Relaxed crystal structures

BaMn2O4 (I41/a), relaxed in r2SCAN:
{"group": "I4_1/a", "origin": 2, "cell": {"a": 6.262, "c": 9.83}, "sites": [["Ba", "4b", 0, 0.25, 0.625], ["Mn", "8c", 0, 0, 0], ["O", "16f", 0.1331, 1.0011, 0.1725]]}

BaCo2O3 (I41/amd), relaxed in r2SCAN:
{"group": "I4_1/amd", "origin": 2, "cell": {"a": 5.66, "c": 10.378}, "sites": [["Ba", "4b", 0, 0.25, 0.375], ["Co", "8c", 0, 0, 0], ["O", "4a", 0, 0.75, 0.125], ["O", "8e", 0, 0.25, 0.1147]]}

Ba3Mn3O7 (Cc), relaxed in r2SCAN:
{"group": "Cc", "cell": {"a": 5.716, "b": 10.024, "c": 13.852, "beta": 88.39}, "sites": [["Ba", "4a", 0, -0.0042, 0.25], ["Ba", "4a", 0.0099, 0.3366, 0.0946], ["Ba", "4a", 0.0085, 0.678, 0.9019], ["Mn", "4a", -0.0157, -0.0147, 0.0008], ["Mn", "4a", 0.5299, 0.17, 0.1599], ["Mn", "4a", 0.4958, 0.856, 0.8404], ["O", "4a", 0.5068, 0.007, 0.2298], ["O", "4a", 0.7188, 0.249, 0.2705], ["O", "4a", 0.2778, 0.2253, 0.2509], ["O", "4a", -0.0093, 0.8222, 0.084], ["O", "4a", 0.7836, 0.1023, 0.0798], ["O", "4a", 0.2534, 0.9379, 0.9195], ["O", "4a", 0.7304, 0.9255, 0.9158]]}

BaFe2O4 (I41/a), relaxed in r2SCAN:
{"group": "I4_1/a", "origin": 2, "cell": {"a": 6.284, "c": 9.653}, "sites": [["Ba", "4b", 0, 0.25, 0.625], ["Fe", "8c", 0, 0, 0], ["O", "16f", 0.1528, 0.0089, 0.162]]}

Ba3Mn3O7 (Cc), relaxed in HSE06:
{"group": "Cc", "cell": {"a": 5.76, "b": 10.102, "c": 13.906, "beta": 88.31}, "sites": [["Ba", "4a", 0, -0.0054, 0.25], ["Ba", "4a", 0.0157, 0.3362, 0.0946], ["Ba", "4a", 0.0082, 0.6806, 0.8979], ["Mn", "4a", -0.0192, -0.0173, 0.0007], ["Mn", "4a", 0.5365, 0.1699, 0.1596], ["Mn", "4a", 0.493, 0.8613, 0.8395], ["O", "4a", 0.5134, 0.0056, 0.225], ["O", "4a", 0.7105, 0.2518, 0.2754], ["O", "4a", 0.2773, 0.2188, 0.2499], ["O", "4a", -0.015, 0.8165, 0.0816], ["O", "4a", 0.7984, 0.1086, 0.0825], ["O", "4a", 0.2547, 0.9454, 0.9173], ["O", "4a", 0.7251, 0.9313, 0.914]]}
